Relaxed structures from a DFT study of the MnP-type NiSi(010) / about 10 Å of melt-quenched TaN / MnP-type NiSi(010) junction

They can include metastable forms and reference structures, such as a clean host or a free molecule. Learned potentials proposed many of the starting structures, and made any amorphous part.

The stack (N36Ni84Si84Ta36), relaxed in r2SCAN under constraints:
240
Lattice="7.5598 0 0 -2.807 11.2978 0 0 0 46" pbc="T T F"
Si 1.579 0.156 6.5
Si 6.043 0.783 6.5
Ni 2.607 2.285 6.5
Ni 0.377 3.708 6.5
Si 5.684 3.922 6.5
Si 2.587 4.549 6.5
Ni -0.849 6.051 6.5
Ni 4.482 7.474 6.5
Si 2.228 7.688 6.5
Si -0.868 8.315 6.5
Ni 3.255 9.817 6.5
Ni 1.026 11.24 6.5
Ni 0 0 8.172
Si 4.124 1.502 8.172
Si 1.027 2.13 8.172
Ni 6.333 2.343 8.172
Ni 4.104 3.766 8.172
Si 0.668 5.268 8.172
Si 5.132 5.896 8.172
Ni 2.878 6.109 8.172
Ni 0.649 7.532 8.172
Si 4.772 9.034 8.172
Si 1.676 9.662 8.172
Ni -0.578 9.875 8.172
Si 1.579 0.156 9.844
Si 6.043 0.783 9.844
Ni 2.607 2.285 9.844
Ni 0.377 3.708 9.844
Si 5.684 3.922 9.844
Si 2.587 4.549 9.844
Ni -0.849 6.051 9.844
Ni 4.482 7.474 9.844
Si 2.228 7.688 9.844
Si -0.868 8.315 9.844
Ni 3.255 9.817 9.844
Ni 1.026 11.24 9.844
Si 4.078 1.523 11.521
Si 1.041 2.095 11.535
Ni 6.335 2.34 11.505
Ni 4.095 3.79 11.489
Si 0.689 5.303 11.481
Si 5.139 5.971 11.54
Ni 2.888 6.13 11.514
Ni 0.647 7.544 11.532
Si 4.794 8.986 11.548
Si 1.655 9.636 11.481
Ni -0.596 9.863 11.515
Ni 4.757 11.262 11.48
Si 6.03 0.686 13.069
Ni 0.406 3.742 13.091
Si 5.722 3.998 13.067
Ni 3.246 9.775 13.126
Ni 0.983 11.175 13.121
Si 1.542 0.132 13.226
Si 2.592 4.56 13.18
Ni -0.802 6.078 13.187
Si 2.23 7.661 13.222
Ni 2.557 2.268 13.261
Ni 4.515 7.517 13.328
Si -0.832 8.353 13.264
Ni 6.296 2.329 14.524
Si 4.194 1.481 14.683
Ni 4.19 3.751 14.722
Si 5.19 5.794 14.849
Ni 0.007 0.127 14.934
Si 0.764 5.22 14.897
Ni 2.905 6.088 14.872
Ni 0.672 7.518 14.9
Si 4.713 9.217 14.93
Si 1.693 9.703 14.858
Si 0.861 2.486 14.981
Ni -0.578 9.836 15.015
Ni 2.679 2.292 16.156
Ni 4.43 7.448 16.218
Ni 3.926 0.054 16.374
Si 6.121 3.697 16.356
Ni -0.793 5.87 16.449
Si 1.698 0.201 16.454
Si 5.961 0.969 16.457
Si 2.287 7.95 16.514
Si 3.074 4.51 16.583
Ni 3.196 9.998 16.622
Si -1.02 8.069 16.691
Ni 0.888 4.043 16.904
Ta 4.533 2.565 18.189
Ta 0.266 9.743 18.165
N -1.477 10.941 18.163
Ta 0.888 1.862 18.251
Ta 4.844 6.243 18.409
Ta 0.839 6.813 18.359
Ta 4.68 9.283 18.567
Ta -0.729 4.217 18.94
N 2.744 6.443 18.863
N 2.643 2.272 19.107
N 6.561 2.144 19.156
N 4.674 4.326 19.287
Ta 2.421 4.369 19.371
Ta 5.753 0.192 19.475
N -0.823 6.161 19.542
N 0.728 8.345 19.629
N 0.812 11.035 19.72
N 3.231 9.281 20.091
Ta -1.334 11.205 20.268
N 0.723 3.982 20.591
Ta 3.577 7.209 20.633
Ta -1.098 7.872 20.62
Ta 3.654 1.592 20.835
N 7.067 0.215 21.1
Ta 1.398 9.66 21.079
Ta -0.393 2.245 21.213
Ta 4.576 4.326 21.282
N 2.768 5.358 21.372
N 1.688 1.494 21.743
Ta -0.407 5.304 21.765
N 5.347 6.33 21.826
Ta 4.567 9.584 21.804
N -0.823 9.792 21.751
N 0.316 7.288 22.098
Ta 1.976 3.524 22.331
N 6.08 3.737 22.608
N 3.427 7.991 22.572
Ta 5.677 0.529 22.72
Ta 2.009 6.506 23.046
N 1.319 10.223 23.103
N 0.72 4.871 23.51
Ta -0.115 8.803 23.517
Ta 1.317 0.696 23.738
N 4.399 10.733 23.716
Ta 4.835 6.933 23.773
Ta 4.305 3.29 23.981
Ta 2.894 9.353 24.034
N 3.463 5.462 24.127
N 2.477 2.433 24.167
N 5.451 1.669 24.431
Ta -0.393 3.159 24.415
N 1.564 7.86 24.617
N -0.965 7.165 24.679
N -0.879 10.281 24.917
N 5.62 4.288 25.293
N 0.392 1.377 25.43
N 4.258 8.345 25.416
Ta 0.722 6.135 25.501
N 2.52 10.39 25.913
N 0.763 4.087 25.987
Ta 4.755 10.431 26.019
Ta 2.106 2.557 26.194
Ta 3.856 5.086 26.162
Ta 5.696 1.17 26.335
Ta 0.485 10.469 26.374
Ta -1.588 7.757 26.532
N 2.404 6.324 26.682
N 0.36 8.024 26.805
Ta 2.414 8.33 26.768
N 3.568 1.085 26.872
Ta -0.959 4.176 27.117
N 5.371 5.991 27.279
Si 0.588 2.122 28.44
Ni -1.127 9.962 28.451
Ni 7.074 0.128 28.602
Si 3.756 1.638 28.567
Ni 3.696 3.847 28.613
Si 4.238 9.185 28.561
Ni 5.902 2.355 28.651
Ni 2.493 6.241 28.657
Ni 0.233 7.736 28.741
Si 0.354 5.522 28.807
Si 1.228 9.745 28.807
Si 4.678 5.911 28.877
Si 1.117 0.219 30.178
Ni 2.185 2.322 30.194
Ni -0.02 3.743 30.219
Si 5.306 3.973 30.24
Si 2.183 4.598 30.214
Si -1.331 8.47 30.205
Ni 3.374 0.061 30.251
Si 5.622 0.838 30.269
Ni 4.073 7.586 30.3
Si 1.833 7.78 30.306
Ni -1.248 6.193 30.405
Ni 2.853 9.916 30.403
Ni 7.153 0.103 31.95
Si 3.689 1.596 31.925
Si 0.627 2.213 31.901
Ni 5.912 2.425 31.929
Ni 3.684 3.861 31.911
Si 0.28 5.322 31.918
Ni -1.017 9.986 31.94
Si 4.688 5.977 31.974
Ni 2.451 6.186 31.961
Ni 0.231 7.623 31.981
Si 4.387 9.124 31.968
Si 1.215 9.753 31.963
Ni 3.41 0.037 33.611
Si 1.161 0.259 33.609
Si 5.619 0.88 33.598
Ni 2.193 2.372 33.601
Ni -0.032 3.785 33.604
Si 5.267 3.998 33.597
Si 2.167 4.625 33.609
Ni -1.261 6.129 33.59
Ni 4.061 7.559 33.623
Si 1.811 7.783 33.615
Si -1.29 8.404 33.61
Ni 2.835 9.912 33.597
Ni 7.141 0.09 35.272
Si 3.705 1.593 35.272
Si 0.609 2.22 35.272
Ni 5.915 2.434 35.272
Ni 3.686 3.856 35.272
Si 0.25 5.359 35.272
Si 4.713 5.986 35.272
Ni 2.459 6.199 35.272
Ni 0.23 7.622 35.272
Si 4.354 9.125 35.272
Si 1.258 9.752 35.272
Ni -0.996 9.965 35.272
Ni 3.415 0.033 36.944
Si 1.161 0.246 36.944
Si 5.624 0.873 36.944
Ni 2.188 2.376 36.944
Ni -0.041 3.799 36.944
Si 5.265 4.012 36.944
Si 2.169 4.639 36.944
Ni -1.267 6.142 36.944
Ni 4.063 7.564 36.944
Si 1.81 7.778 36.944
Si -1.287 8.405 36.944
Ni 2.837 9.908 36.944
Ni 7.141 0.09 38.616
Si 3.705 1.593 38.616
Si 0.609 2.22 38.616
Ni 5.915 2.434 38.616
Ni 3.686 3.856 38.616
Si 0.25 5.359 38.616
Si 4.713 5.986 38.616
Ni 2.459 6.199 38.616
Ni 0.23 7.622 38.616
Si 4.354 9.125 38.616
Si 1.258 9.752 38.616
Ni -0.996 9.965 38.616

The stack (N36Ni84Si84Ta36), relaxed in r2SCAN under constraints:
240
Lattice="7.5598 0 0 -2.807 11.2978 0 0 0 46" pbc="T T F"
Si 1.579 0.156 6.5
Si 6.043 0.783 6.5
Ni 2.607 2.285 6.5
Ni 0.377 3.708 6.5
Si 5.684 3.922 6.5
Si 2.587 4.549 6.5
Ni -0.849 6.051 6.5
Ni 4.482 7.474 6.5
Si 2.228 7.688 6.5
Si -0.868 8.315 6.5
Ni 3.255 9.817 6.5
Ni 1.026 11.24 6.5
Ni 0 0 8.172
Si 4.124 1.502 8.172
Si 1.027 2.13 8.172
Ni 6.333 2.343 8.172
Ni 4.104 3.766 8.172
Si 0.668 5.268 8.172
Si 5.132 5.896 8.172
Ni 2.878 6.109 8.172
Ni 0.649 7.532 8.172
Si 4.772 9.034 8.172
Si 1.676 9.662 8.172
Ni -0.578 9.875 8.172
Si 1.579 0.156 9.844
Si 6.043 0.783 9.844
Ni 2.607 2.285 9.844
Ni 0.377 3.708 9.844
Si 5.684 3.922 9.844
Si 2.587 4.549 9.844
Ni -0.849 6.051 9.844
Ni 4.482 7.474 9.844
Si 2.228 7.688 9.844
Si -0.868 8.315 9.844
Ni 3.255 9.817 9.844
Ni 1.026 11.24 9.844
Ni -0.003 0.013 11.504
Si 4.14 1.504 11.509
Si 1.035 2.123 11.515
Ni 6.336 2.342 11.509
Ni 4.107 3.764 11.509
Si 0.667 5.272 11.518
Si 5.127 5.884 11.51
Ni 2.874 6.107 11.503
Ni 0.636 7.532 11.514
Si 4.764 9.053 11.494
Si 1.673 9.663 11.508
Ni -0.588 9.886 11.521
Ni 4.462 7.485 13.149
Si 2.231 7.699 13.15
Si -0.922 8.311 13.149
Si 1.559 0.165 13.206
Si 6.107 0.773 13.217
Ni 2.634 2.272 13.177
Ni 0.377 3.701 13.162
Si 5.682 3.893 13.194
Si 2.613 4.541 13.193
Ni -0.883 6.035 13.194
Ni 3.259 9.815 13.177
Ni 1.046 11.248 13.16
Ni 0.61 7.514 14.725
Ni -0.581 9.883 14.738
Si 4.199 1.48 14.845
Si 1.007 2.105 14.783
Si 0.704 5.275 14.812
Si 5.039 5.925 14.821
Si 1.642 9.674 14.84
Ni 6.365 2.324 14.917
Ni 4.154 3.755 14.898
Ni 2.862 6.111 14.889
Si 4.725 9.078 14.884
Ni 0.069 0.016 15.04
Ni 2.626 2.271 16.265
Ni -0.917 5.998 16.288
Si 2.197 7.732 16.334
Si -0.936 8.254 16.319
Ni 0.484 3.766 16.435
Si 5.852 3.839 16.541
Si 2.665 4.465 16.533
Ni 4.473 7.539 16.533
Ni 3.142 9.762 16.547
Ni 1.072 11.254 16.486
Si 6.022 0.689 16.581
Si 1.678 0.209 16.89
N 1.456 7.541 17.902
N 1.61 1.63 18.128
N 5.334 3.388 18.196
N 2.983 4.933 18.241
Ta 3.863 1.899 18.306
Ta 0.972 5.617 18.323
Ta 4.931 5.661 18.312
Ta 0.306 9.46 18.33
Ta 5.122 9.624 18.347
Ta -0.433 2.184 18.539
N 4.496 7.626 18.581
N -0.779 6.074 19.144
Ta 2.749 11.098 19.113
Ta 2.72 8.298 19.423
N 0.69 11.239 19.494
N 0.007 0.051 19.553
N 3.201 2.462 20.132
N 0.445 8.4 20.122
Ta 1.805 0.762 20.197
Ta -1.467 7.694 20.21
N 1.183 5.123 20.28
Ta 3.056 4.446 20.412
N 4.822 5.544 20.403
N -0.537 2.611 20.507
Ta -0.787 4.674 20.801
Ta 5.029 2.183 21.147
Ta 1.037 10.065 21.247
N 5.532 0.13 21.298
N 2.654 8.668 21.432
Ta 4.421 10.058 21.363
Ta 1.467 6.855 21.569
N -1.036 10.431 21.716
N -0.596 6.648 21.997
N 5.085 8.21 22.099
N 3.907 3.916 22.248
Ta 0.298 2.164 22.437
Ta 4.752 6.177 22.369
N 0.014 4.218 22.742
N 2.847 6.492 23.15
Ta -0.639 8.619 23.075
Ta 2.195 4.348 23.239
N 1.113 10.179 23.325
Ta 5.428 0.472 23.388
Ta 5.641 3.562 23.437
Ta 2.689 8.549 23.534
Ta 2.113 0.29 23.606
N -0.051 0.463 23.591
N 1.758 2.381 23.936
Ta -0.194 5.971 24.014
N 5.345 5.547 24.292
N -1.139 9.826 24.816
N 5.479 2.161 25.019
N 1.415 5.431 25.058
Ta 3.441 6.097 25.141
Ta 4.27 10.215 25.14
N 4.11 8.11 25.17
Ta 3.345 2.602 25.287
N 3.399 0.541 25.367
Ta 0.148 2.043 25.409
Ta 1.021 9.818 25.399
Ta 5.606 4.308 26.066
Ta -1.371 8.063 26.146
Ta 1.645 0.079 26.543
Ta 5.253 0.762 26.489
N 3.639 4.429 26.465
N 0.567 8.129 26.524
N 2.738 10.075 26.697
N 1.942 2.252 26.787
Ta 1.601 4.47 26.786
N -1.403 6.149 26.79
N -0.25 3.561 26.879
Ta 2.557 7.999 26.877
Ni -1.981 9.655 28.349
Si 2.664 2.196 28.427
Si -0.751 6.193 28.437
Si 3.367 10.036 28.427
Si -0.565 2.908 28.488
Ni 3.692 4.33 28.497
Si 3.682 6.542 28.533
Ni 0.236 8.265 28.495
Si 0.193 10.538 28.511
Ni 7.14 0.722 28.575
Ni 4.889 2.109 28.59
Ni 1.448 5.904 28.731
Ni 3.948 8.347 30.013
Si 5.524 0.565 30.138
Ni 1.056 2.197 30.076
Si 5.209 3.741 30.118
Si 2.105 4.241 30.101
Ni -0.172 4.54 30.095
Ni 5.209 5.975 30.09
Si 1.76 7.586 30.119
Si -1.362 8.131 30.064
Ni 1.72 9.793 30.054
Si -1.708 11.208 30.068
Ni 3.28 0.786 30.211
Ni 7.139 0.716 31.749
Ni 1.465 5.928 31.674
Si 3.683 6.785 31.724
Si 3.296 9.872 31.749
Ni 4.907 2.162 31.77
Si 2.633 2.393 31.779
Si -0.44 2.989 31.77
Ni 3.687 4.506 31.796
Si -0.797 6.148 31.758
Ni 0.218 8.266 31.791
Ni -2.01 9.67 31.773
Si 0.184 10.502 31.796
Si 5.556 0.568 33.421
Ni 3.298 0.794 33.416
Ni 1.067 2.219 33.442
Si 5.208 3.717 33.433
Si 2.087 4.366 33.423
Ni -0.155 4.568 33.418
Ni 5.175 5.987 33.435
Si 1.747 7.459 33.405
Si -1.368 8.101 33.442
Ni 3.943 8.32 33.431
Ni 1.722 9.735 33.445
Si -1.722 11.251 33.428
Ni 7.136 0.733 35.095
Ni 4.907 2.156 35.095
Si 2.653 2.37 35.095
Si -0.443 2.997 35.095
Ni 3.68 4.499 35.095
Ni 1.451 5.922 35.095
Si -0.803 6.136 35.095
Si 3.661 6.763 35.095
Ni 0.225 8.265 35.095
Ni -2.005 9.688 35.095
Si 3.301 9.902 35.095
Si 0.205 10.529 35.095
Si 5.556 0.578 36.767
Ni 3.303 0.791 36.767
Ni 1.074 2.214 36.767
Si 5.197 3.716 36.767
Si 2.101 4.344 36.767
Ni -0.153 4.557 36.767
Ni 5.178 5.98 36.767
Si 1.741 7.482 36.767
Si -1.355 8.11 36.767
Ni 3.951 8.323 36.767
Ni 1.722 9.746 36.767
Si -1.714 11.248 36.767
Ni 7.136 0.733 38.439
Ni 4.907 2.156 38.439
Si 2.653 2.37 38.439
Si -0.443 2.997 38.439
Ni 3.68 4.499 38.439
Ni 1.451 5.922 38.439
Si -0.803 6.136 38.439
Si 3.661 6.763 38.439
Ni 0.225 8.265 38.439
Ni -2.005 9.688 38.439
Si 3.301 9.902 38.439
Si 0.205 10.529 38.439

The stack (N36Ni84Si84Ta36), relaxed in r2SCAN under constraints:
240
Lattice="7.5598 0 0 -2.807 11.2978 0 0 0 46" pbc="T T F"
Si 1.579 0.156 6.5
Si 6.043 0.783 6.5
Ni 2.607 2.285 6.5
Ni 0.377 3.708 6.5
Si 5.684 3.922 6.5
Si 2.587 4.549 6.5
Ni -0.849 6.051 6.5
Ni 4.482 7.474 6.5
Si 2.228 7.688 6.5
Si -0.868 8.315 6.5
Ni 3.255 9.817 6.5
Ni 1.026 11.24 6.5
Ni 0 0 8.172
Si 4.124 1.502 8.172
Si 1.027 2.13 8.172
Ni 6.333 2.343 8.172
Ni 4.104 3.766 8.172
Si 0.668 5.268 8.172
Si 5.132 5.896 8.172
Ni 2.878 6.109 8.172
Ni 0.649 7.532 8.172
Si 4.772 9.034 8.172
Si 1.676 9.662 8.172
Ni -0.578 9.875 8.172
Si 1.579 0.156 9.844
Si 6.043 0.783 9.844
Ni 2.607 2.285 9.844
Ni 0.377 3.708 9.844
Si 5.684 3.922 9.844
Si 2.587 4.549 9.844
Ni -0.849 6.051 9.844
Ni 4.482 7.474 9.844
Si 2.228 7.688 9.844
Si -0.868 8.315 9.844
Ni 3.255 9.817 9.844
Ni 1.026 11.24 9.844
Ni 7.538 0.016 11.521
Si 4.108 1.482 11.534
Si 1.018 2.113 11.505
Ni 6.318 2.335 11.506
Ni 4.102 3.749 11.485
Si 0.681 5.269 11.513
Si 5.139 5.879 11.512
Ni 2.889 6.101 11.514
Ni 0.659 7.543 11.519
Si 4.767 9.063 11.504
Si 1.682 9.69 11.527
Ni -0.578 9.897 11.494
Ni 0.374 3.676 13.149
Ni 4.507 7.495 13.147
Si 2.277 7.727 13.135
Si 1.545 0.163 13.2
Si 6.001 0.811 13.225
Ni 2.57 2.246 13.201
Si 5.679 3.888 13.173
Si 2.631 4.489 13.173
Ni -0.823 6.058 13.153
Si -0.87 8.356 13.156
Ni 3.25 9.836 13.219
Ni 1.019 11.242 13.233
Si 5.131 5.855 14.732
Ni 0.699 7.558 14.708
Si 0.79 5.263 14.751
Ni 2.91 6.059 14.791
Ni -0.591 9.934 14.837
Ni 7.527 0.004 14.884
Si 0.94 2.161 14.936
Ni 6.225 2.347 14.914
Ni 4.136 3.768 14.89
Si 4.761 9.035 14.878
Si 3.875 1.498 14.969
Si 1.675 9.711 15.013
Ni -0.72 6.097 16.188
Si 2.318 7.65 16.279
Si -0.888 8.264 16.278
Si 5.981 0.558 16.4
Ni 4.552 7.316 16.398
Ni 0.538 3.903 16.514
Si 5.869 4.225 16.524
Ni 0.937 11.226 16.626
Si 2.762 4.421 16.748
Ni 3.407 9.666 16.674
Si -1.369 11.185 16.72
Ni 2.066 2.05 16.879
Ta 4.467 2.42 17.385
N 1.655 7.38 17.846
N 6.191 1.406 17.943
N -0.719 8.728 17.926
Ta 1.004 5.506 18.618
Ta -1.385 6.901 18.686
Ta -0.207 2.791 18.779
N 3.169 9.556 18.831
Ta 3.416 7.367 18.87
Ta -2.286 9.765 18.881
Ta 4.473 4.648 18.952
Ta 1.05 9.038 19.036
Ta 2.317 0.752 19.198
N -0.946 4.816 19.229
Ta 5.647 0.184 19.523
N 0.247 0.463 19.755
N 1.611 2.584 19.816
N 2.793 5.759 19.86
N 0.22 7.233 20
N 5.029 7.933 20.134
N -0.538 10.05 20.166
N 4.032 1.045 20.413
N 4.438 3.955 20.946
Ta 2.349 4.046 20.951
Ta 6.385 4.443 21.238
Ta 3.454 8.935 21.305
Ta 0.349 1.98 21.413
Ta 1.628 6.838 21.373
Ta -0.95 8.169 21.538
Ta 1.01 10.579 21.59
Ta -2.147 10.711 21.589
Ta 4.626 2.145 21.958
N -1.321 6.078 22.317
N 2.483 2.496 22.417
N 1.375 5.032 22.511
N 3.318 7.363 22.598
N 6.461 2.946 22.665
N -0.587 10.004 22.741
N 0.53 7.731 23.125
N 0.156 0.561 23.214
N 4.285 0.522 23.306
Ta 2.229 0.821 23.624
Ta 4.646 6.286 23.639
Ta 3.203 10.747 23.771
Ta 2.381 3.979 23.956
Ta 0.204 5.983 23.982
N 4.29 4.374 24.163
Ta 2.215 8.131 24.283
Ta -1.062 8.845 24.333
Ta -0.537 2.213 24.452
N 1.406 2.376 24.756
N 4.627 9.442 24.936
N -1.44 6.774 24.954
N 3.541 6.949 25.27
N 1.898 9.802 25.307
N 6.224 0.725 25.534
N 1.315 4.921 25.53
N -0.535 10.865 25.468
N 6.59 3.666 25.89
N 0.953 7.246 25.851
Ta 4.309 0.39 26.131
Ta 4.567 3.863 26.234
Ta -2.377 10.932 26.243
N 3.417 2.192 26.368
Ta 5.041 7.867 26.466
Ta 0.342 9.088 26.617
Ta 1.656 3.195 26.66
Ta -0.429 5.72 26.657
Ta 2.599 6.089 26.83
N 0.684 1.505 27.215
N 4.885 5.666 27.198
Ta 6.559 2.683 27.936
Ni 4.038 2.043 28.207
Ni -2.07 9.883 28.533
Si 0.886 11.007 28.549
Si 0.596 0.787 28.822
Si 4.857 4.77 28.786
Ni -0.899 7.679 28.789
Ni 5.876 0.299 28.896
Ni 2.72 4.02 28.907
Si 0.52 4.427 28.868
Si 4.349 7.92 28.902
Ni 1.395 6.402 28.967
Si 1.217 8.567 28.987
Ni 2.191 0.231 30.337
Ni 0.954 2.593 30.329
Si 3.89 9.943 30.341
Si 3.249 2.329 30.363
Ni 6.372 4.081 30.399
Si 6.192 1.84 30.454
Si 2.938 5.568 30.487
Si -0.262 6.237 30.534
Ni 5.077 6.394 30.516
Si -0.698 9.25 30.451
Ni 2.824 7.812 30.55
Ni 1.609 10.131 30.553
Ni 6.034 0.22 32.071
Si 3.735 0.441 32.085
Si 0.685 1.075 32.052
Ni 4.777 2.538 32.116
Ni 2.585 3.955 32.07
Si 0.331 4.174 32.109
Si 4.827 4.787 32.119
Ni -2.128 10.097 32.116
Ni 1.357 6.32 32.158
Ni -0.9 7.75 32.221
Si 4.422 7.993 32.163
Si 1.28 8.582 32.182
Ni 2.173 0.295 33.778
Si 6.314 1.752 33.769
Si 3.206 2.402 33.788
Ni 0.956 2.606 33.778
Ni 6.298 4.018 33.805
Si 2.867 5.516 33.776
Si -0.241 6.133 33.804
Ni 5.064 6.369 33.794
Ni 2.834 7.799 33.801
Si -0.602 9.345 33.819
Si 3.856 9.949 33.791
Ni 1.605 10.175 33.786
Ni 6.021 0.213 35.457
Si 3.767 0.426 35.457
Si 0.671 1.054 35.457
Ni 4.794 2.556 35.457
Ni 2.565 3.979 35.457
Si 0.311 4.192 35.457
Si 4.775 4.819 35.457
Ni 1.339 6.322 35.457
Ni -0.891 7.745 35.457
Si 4.415 7.958 35.457
Si 1.319 8.585 35.457
Ni -2.117 10.088 35.457
Ni 2.188 0.271 37.129
Si 6.311 1.773 37.129
Si 3.215 2.4 37.129
Ni 0.961 2.614 37.129
Ni 6.292 4.036 37.129
Si 2.855 5.539 37.129
Si -0.241 6.166 37.129
Ni 5.065 6.38 37.129
Ni 2.836 7.802 37.129
Si -0.6 9.305 37.129
Si 3.864 9.932 37.129
Ni 1.61 10.146 37.129
Ni 6.021 0.213 38.801
Si 3.767 0.426 38.801
Si 0.671 1.054 38.801
Ni 4.794 2.556 38.801
Ni 2.565 3.979 38.801
Si 0.311 4.192 38.801
Si 4.775 4.819 38.801
Ni 1.339 6.322 38.801
Ni -0.891 7.745 38.801
Si 4.415 7.958 38.801
Si 1.319 8.585 38.801
Ni -2.117 10.088 38.801

One of the parted halves (N36Ni42Si42Ta36), relaxed in r2SCAN with the first 36 atoms held:
156
Lattice="7.5598 0 0 -2.807 11.2978 0 0 0 46" pbc="T T F"
Si 1.579 0.156 6.5
Si 6.043 0.783 6.5
Ni 2.607 2.285 6.5
Ni 0.377 3.708 6.5
Si 5.684 3.922 6.5
Si 2.587 4.549 6.5
Ni -0.849 6.051 6.5
Ni 4.482 7.474 6.5
Si 2.228 7.688 6.5
Si -0.868 8.315 6.5
Ni 3.255 9.817 6.5
Ni 1.026 11.24 6.5
Ni 0 0 8.172
Si 4.124 1.502 8.172
Si 1.027 2.13 8.172
Ni 6.333 2.343 8.172
Ni 4.104 3.766 8.172
Si 0.668 5.268 8.172
Si 5.132 5.896 8.172
Ni 2.878 6.109 8.172
Ni 0.649 7.532 8.172
Si 4.772 9.034 8.172
Si 1.676 9.662 8.172
Ni -0.578 9.875 8.172
Si 1.579 0.156 9.844
Si 6.043 0.783 9.844
Ni 2.607 2.285 9.844
Ni 0.377 3.708 9.844
Si 5.684 3.922 9.844
Si 2.587 4.549 9.844
Ni -0.849 6.051 9.844
Ni 4.482 7.474 9.844
Si 2.228 7.688 9.844
Si -0.868 8.315 9.844
Ni 3.255 9.817 9.844
Ni 1.026 11.24 9.844
Si 4.071 1.52 11.525
Si 1.036 2.091 11.533
Ni 6.331 2.335 11.511
Ni 4.094 3.79 11.481
Si 0.695 5.304 11.476
Si 5.136 5.973 11.534
Ni 2.888 6.132 11.513
Ni 0.651 7.548 11.532
Si 1.662 9.637 11.49
Ni -0.594 9.863 11.517
Ni 4.756 11.255 11.48
Si 4.794 8.982 11.553
Si 6.028 0.673 13.062
Ni 0.408 3.745 13.087
Si 5.72 4.007 13.056
Ni 3.25 9.767 13.15
Ni 0.981 11.17 13.129
Si 1.537 0.124 13.228
Si 2.594 4.556 13.175
Ni -0.794 6.086 13.165
Si 2.233 7.661 13.226
Ni 2.545 2.265 13.253
Ni 4.521 7.516 13.334
Si -0.832 8.356 13.267
Ni 6.302 2.334 14.487
Si 4.192 1.511 14.655
Ni 4.188 3.77 14.713
Si 5.225 5.775 14.835
Ni -0.008 0.097 14.925
Si 0.769 5.229 14.884
Ni 2.913 6.082 14.863
Ni 0.682 7.528 14.908
Si 1.696 9.708 14.889
Si 0.85 2.507 14.998
Si 4.679 9.181 14.995
Ni -0.589 9.824 15.022
Ni 2.687 2.334 16.138
Ni 3.905 0.096 16.338
Ni 4.447 7.357 16.259
Si 1.678 0.206 16.435
Si 5.955 0.987 16.403
Si 6.239 3.683 16.357
Ni -0.762 5.86 16.449
Si 2.322 7.945 16.516
Si 3.147 4.558 16.62
Si -1.035 8.032 16.704
Ni 3.146 10.032 16.704
Ni 0.95 4.085 16.942
Ta 4.586 2.616 18.083
Ta 0.299 9.709 18.075
N -1.491 10.907 18.141
Ta 0.961 1.878 18.215
Ta 0.905 6.754 18.352
Ta 4.868 6.159 18.465
Ta 4.699 9.218 18.583
N 2.719 2.33 19.031
Ta -0.683 4.161 19.025
N 2.81 6.429 18.982
N 6.562 2.077 19.087
Ta 5.757 0.129 19.389
N 4.734 4.241 19.415
Ta 2.513 4.372 19.442
N -0.77 6.107 19.531
N 0.782 8.315 19.559
N 0.839 11.058 19.576
N 3.276 9.212 20.167
Ta -1.26 11.157 20.216
N 0.803 4.01 20.646
Ta -1.022 7.782 20.599
Ta 3.706 1.602 20.718
Ta 3.672 7.198 20.722
N 7.075 0.109 21.03
Ta -0.203 2.11 21.042
Ta 1.283 9.658 20.999
Ta 4.655 4.235 21.473
N 2.9 5.328 21.497
N 1.791 1.451 21.676
N -0.742 9.679 21.718
Ta 4.72 9.571 21.831
Ta -0.386 5.219 21.949
N 5.465 6.379 21.871
N 0.501 7.24 22.112
Ta 2.022 3.459 22.342
Ta 5.656 0.561 22.632
N 3.595 8.012 22.723
N 1.694 10.075 22.951
Ta 2.114 6.485 23.071
N 5.857 4.125 23.151
Ta 1.162 0.846 23.598
N 0.874 4.799 23.606
Ta 0.103 8.875 23.64
N 4.369 10.72 23.628
Ta 5.019 6.973 23.906
N 2.414 2.481 24.211
N 5.315 1.635 24.288
Ta -0.36 3.098 24.272
Ta 4.195 3.383 24.316
N 3.662 5.535 24.344
Ta 2.989 9.283 24.283
N -0.805 10.406 24.628
N -0.698 7.194 24.741
N 1.71 7.675 24.741
N 0.073 1.36 25.509
Ta 0.827 5.811 25.5
N 4.536 8.405 25.488
Ta -2.6 10.598 25.801
Ta 1.906 2.138 26.109
Ta 5.421 1.187 26.182
N 5.151 3.61 26.187
N 0.72 3.834 26.221
Ta 3.992 5.464 26.323
N 2.834 10.425 26.354
Ta 0.13 10.504 26.395
Ta -1.406 7.669 26.566
Ta 2.107 8.301 26.605
N 3.518 1.12 26.807
N 2.3 6.284 26.89
Ta -0.977 4.432 27.146
N 0.3 8.67 27.258
N 5.547 6.075 27.595
